Relaxed point defects in Sr8Al7 (P213)

Each is one defect in a periodic cell, named by the atoms that it adds and removes. Nearby atoms may have rearranged, and its site needn't be the most stable one. Unless it was free, the lattice is the bulk crystal's, which may come from another functional.

One interstitial Si atom (Al56SiSr64, net moment 21.5 μB), relaxed in r2SCAN with the lattice free:
121
Lattice="-12.7109 -0.0692 -12.7462 0.0724 12.7625 -12.7495 12.6819 -12.7304 -0.0402" pbc="T T T"
Al -7.018 6.367 -23.295
Al -8.578 8.613 -23.212
Sr -3.829 5.669 -22.378
Sr -2.385 -0.68 -22.064
Sr -0.552 3.217 -21.601
Sr -5.713 9.255 -21.533
Al -3.992 2.253 -21.445
Al 0.75 -0.102 -21.332
Sr 2.835 2.47 -19.955
Al -0.014 -2.242 -19.934
Al -6.249 2.179 -19.899
Sr -7.114 5.525 -19.947
Sr -9.563 8.786 -19.787
Al 2.141 -0.801 -19.192
Al -4.118 0.698 -19.209
Al -10.462 5.566 -19.052
Al -4.158 7.158 -19.143
Sr -3.407 3.951 -18.556
Sr -3.212 -2.504 -18.469
Sr 5.534 -0.817 -18.377
Sr -0.786 0.783 -18.369
Al 0.12 4.175 -18.397
Al -6.32 8.494 -18.337
Al -5.502 6.333 -16.995
Al 0.773 -6.496 -16.928
Al 2.357 4.056 -16.851
Al 0.794 6.294 -16.873
Sr 0.626 -2.947 -16.76
Al -10.356 3.995 -16.815
Sr -6.958 3.05 -16.695
Sr -8.687 6.905 -16.218
Sr -2.393 -5.814 -16.032
Sr 2.459 0.664 -15.952
Sr -2.385 7.015 -16.016
Sr -3.945 0.539 -15.667
Sr 8.774 0.609 -15.706
Sr -5.676 -3.324 -15.201
Sr 7.012 -3.254 -15.249
Sr -0.558 3.448 -15.16
Sr -0.534 -9.34 -15.128
Al -2.275 -2.371 -15.06
Al -2.258 10.43 -15.086
Al -7.114 -0.085 -14.966
Al -0.717 -0.119 -14.994
Al 5.575 0.007 -14.958
Sr 0.868 -5.598 -13.569
Al 6.398 2.151 -13.605
Sr -5.491 5.518 -13.586
Al -0.033 -2.255 -13.519
Al -6.346 2.062 -13.548
Sr 3.285 3.927 -13.45
Sr 0.862 7.167 -13.548
Al -0.028 10.483 -13.521
Sr -9.249 -2.491 -13.366
Sr 3.476 -2.376 -13.399
Sr -9.364 3.871 -13.361
Al 10.522 -0.757 -12.879
Al -2.186 -0.801 -12.824
Al -8.474 0.657 -12.776
Al 4.242 0.814 -12.79
Al -2.111 5.539 -12.762
Al -1.989 -7.362 -12.667
Al 4.22 -5.589 -12.73
Al 4.228 7.103 -12.699
Sr -2.851 -4.066 -12.182
Sr -2.853 8.745 -12.178
Sr -3.125 2.405 -12.102
Sr 9.626 2.409 -12.113
Sr 0.793 -12.095 -12.005
Al -6.396 -4.263 -12.026
Al 6.365 -4.114 -12.045
Sr 7.176 -0.807 -11.984
Sr 0.84 0.815 -11.958
Al 0.044 4.202 -11.953
Sr -5.561 -0.874 -11.942
Al 0.321 -8.579 -11.824
Al -0.749 -6.357 -10.593
Al 5.668 -6.237 -10.572
Al -0.763 6.361 -10.61
Si 2.179 -9.749 -10.491
Al 4.119 -3.987 -10.51
Sr -7.167 2.927 -10.387
Sr 5.825 2.929 -10.395
Sr 0.667 -3.088 -10.33
Sr 0.696 9.623 -10.303
Sr 2.441 5.779 -9.854
Sr 2.442 -6.794 -9.777
Sr 8.789 -7.038 -9.68
Sr -8.873 -0.627 -9.557
Sr 3.937 -0.611 -9.526
Sr -2.399 -0.601 -9.287
Sr 6.978 -3.452 -8.786
Sr -0.642 3.246 -8.824
Al -4.103 2.297 -8.717
Al -5.645 0.045 -8.617
Al 7.127 0.102 -8.621
Al 0.804 0.012 -8.539
Al 6.342 -10.528 -7.21
Sr 5.575 -7.167 -7.206
Sr -0.825 -5.55 -7.203
Sr 11.905 -5.54 -7.235
Al -0.004 -2.145 -7.193
Sr 3.145 -3.892 -7.03
Sr 2.93 2.403 -6.97
Al -4.19 0.744 -6.456
Al 8.518 -5.571 -6.405
Al 2.149 -0.793 -6.384
Al 2.207 -7.075 -6.267
Sr 9.242 -8.775 -5.829
Sr -3.276 -2.458 -5.739
Al 6.366 -4.226 -5.579
Sr 5.57 -0.801 -5.577
Sr -0.808 0.803 -5.569
Al 0.096 4.159 -5.608
Al 7.178 -6.39 -4.249
Sr 5.654 -9.65 -4.006
Sr 0.581 -2.937 -4
Sr 3.972 -5.799 -3.474
Sr 2.469 0.644 -3.147
Al -0.744 -0.107 -2.234
Sr 7.209 -7.245 -0.853
